Relaxed structures: Sr3AsSb

Films of Sr3AsSb with (100) faces were cut to different thicknesses. Each has the bulk's composition, and bare surfaces. Indices refer to the conventional cell of the ordered crystal (Pmmn). The in-plane lattice was held at the bulk's, and all atoms relaxed.

The (100) surface of Sr3AsSb (Pmmn), 4.7 Å film, relaxed in HSE06 (VASP):
10
Lattice="7.6728 0 0 0 9.7546 0 0 0 15.3648" pbc="T T F"
Sr 3.836 1.151 5.803
As 3.836 4.264 6.538
Sb 0 0.409 6.643
Sr 2.024 6.826 7.065
Sr 5.649 6.826 7.065
Sr 1.813 2.928 8.3
Sr 5.86 2.928 8.3
Sb 3.836 9.345 8.722
As 0 5.491 8.827
Sr 0 8.603 9.561

The (100) surface of Sr3AsSb (Pmmn), 4.7 Å film, relaxed in PBEsol (VASP):
10
Lattice="7.5695 0 0 0 9.6408 0 0 0 15.3648" pbc="T T F"
Sr 3.785 1.143 5.791
As 3.785 4.213 6.549
Sb 0 0.354 6.649
Sr 1.991 6.781 7.056
Sr 5.578 6.781 7.056
Sr 1.794 2.86 8.308
Sr 5.776 2.86 8.308
Sb 3.785 9.287 8.716
As 0 5.428 8.815
Sr 0 8.498 9.573

The (100) surface of Sr3AsSb (Pmmn), 4.7 Å film, relaxed in r2SCAN (VASP):
10
Lattice="7.6669 0 0 0 9.7728 0 0 0 15.3648" pbc="T T F"
Sr 3.833 1.154 5.8
As 3.833 4.272 6.548
Sb 0 0.396 6.627
Sr 2.025 6.849 7.062
Sr 5.641 6.849 7.062
Sr 1.808 2.924 8.302
Sr 5.859 2.924 8.302
Sb 3.833 9.377 8.738
As 0 5.501 8.816
Sr 0 8.619 9.565

The (100) surface of Sr3AsSb (Pmmn), 7.1 Å film, relaxed in HSE06 (VASP):
15
Lattice="7.6728 0 0 0 9.7546 0 0 0 17.7295" pbc="T T F"
Sb 0 9.394 5.659
Sr 3.836 1.085 5.978
As 3.836 4.165 6.561
Sr 1.954 6.768 6.653
Sr 5.719 6.768 6.653
Sr 1.989 3.456 8.865
Sr 5.684 3.456 8.865
As 0 5.844 8.865
Sb 3.836 8.88 8.865
Sr 0 9.188 8.865
Sr 1.954 6.768 11.076
Sr 5.719 6.768 11.076
As 3.836 4.165 11.169
Sr 3.836 1.085 11.752
Sb 0 9.394 12.07

The (100) surface of Sr3AsSb (Pmmn), 7.1 Å film, relaxed in PBEsol (VASP):
15
Lattice="7.5695 0 0 0 9.6408 0 0 0 17.7295" pbc="T T F"
Sb 0 9.308 5.689
Sr 3.785 1.052 6.005
As 3.785 4.112 6.589
Sr 1.935 6.696 6.671
Sr 5.635 6.696 6.671
Sr 1.947 3.378 8.865
Sr 5.623 3.378 8.865
As 0 5.798 8.865
Sb 3.785 8.787 8.865
Sr 0 9.098 8.865
As 3.785 4.112 11.141
Sr 1.935 6.696 11.059
Sr 5.635 6.696 11.059
Sr 3.785 1.052 11.724
Sb 0 9.308 12.041

The (100) surface of Sr3AsSb (Pmmn), 7.1 Å film, relaxed in r2SCAN (VASP):
15
Lattice="7.6669 0 0 0 9.7728 0 0 0 17.7295" pbc="T T F"
Sb 0 9.414 5.66
Sr 3.833 1.086 5.967
As 3.833 4.173 6.569
Sr 1.957 6.781 6.651
Sr 5.71 6.781 6.651
Sr 1.978 3.452 8.865
Sr 5.689 3.452 8.865
As 0 5.863 8.865
Sb 3.833 8.903 8.865
Sr 0 9.206 8.865
Sr 1.957 6.781 11.079
Sr 5.71 6.781 11.079
As 3.833 4.173 11.161
Sr 3.833 1.086 11.763
Sb 0 9.414 12.07

The (100) surface of Sr3AsSb (Pmmn), 9.5 Å film, relaxed in HSE06 (VASP):
20
Lattice="7.6728 0 0 0 9.7546 0 0 0 20.0943" pbc="T T F"
Sr 3.836 1.255 6.046
Sb 0 1.223 6.331
As 3.836 4.192 6.737
Sr 2.008 6.552 6.788
Sr 5.665 6.552 6.788
Sb 3.836 8.641 8.549
Sr 1.796 3.198 8.81
Sr 5.876 3.198 8.81
As 0 5.886 8.905
Sr 0 9.119 8.869
Sr 3.836 0.635 11.225
As 3.836 3.868 11.189
Sr 2.04 6.556 11.284
Sr 5.633 6.556 11.284
Sb 0 1.113 11.545
Sr 1.828 3.202 13.307
Sr 5.844 3.202 13.307
As 0 5.563 13.357
Sb 3.836 8.531 13.763
Sr 0 8.5 14.049

The (100) surface of Sr3AsSb (Pmmn), 9.5 Å film, relaxed in PBEsol (VASP):
20
Lattice="7.5695 0 0 0 9.6408 0 0 0 20.0943" pbc="T T F"
Sr 3.785 1.201 6.107
Sb 0 1.224 6.375
As 3.785 4.119 6.781
Sr 1.973 6.464 6.79
Sr 5.596 6.464 6.79
Sb 3.785 8.514 8.583
Sr 1.766 3.139 8.841
Sr 5.804 3.139 8.841
As 0 5.804 8.912
Sr 0 8.994 8.879
Sr 3.785 0.646 11.215
As 3.785 3.837 11.183
Sr 2.019 6.502 11.254
Sr 5.55 6.502 11.254
Sb 0 1.127 11.512
Sr 1.811 3.177 13.304
Sr 5.758 3.177 13.304
As 0 5.522 13.314
Sb 3.785 8.417 13.72
Sr 0 8.44 13.987

The (100) surface of Sr3AsSb (Pmmn), 9.5 Å film, relaxed in r2SCAN (VASP):
20
Lattice="7.6669 0 0 0 9.7728 0 0 0 20.0943" pbc="T T F"
Sr 3.833 1.255 6.047
Sb 0 1.242 6.338
As 3.833 4.196 6.748
Sr 2.006 6.559 6.777
Sr 5.661 6.559 6.777
Sb 3.833 8.652 8.554
Sr 1.789 3.205 8.815
Sr 5.878 3.205 8.815
As 0 5.895 8.902
Sr 0 9.131 8.864
Sr 3.833 0.642 11.23
As 3.833 3.878 11.192
Sr 2.044 6.568 11.279
Sr 5.623 6.568 11.279
Sb 0 1.121 11.541
Sr 1.827 3.214 13.318
Sr 5.84 3.214 13.318
As 0 5.577 13.346
Sb 3.833 8.531 13.756
Sr 0 8.518 14.047
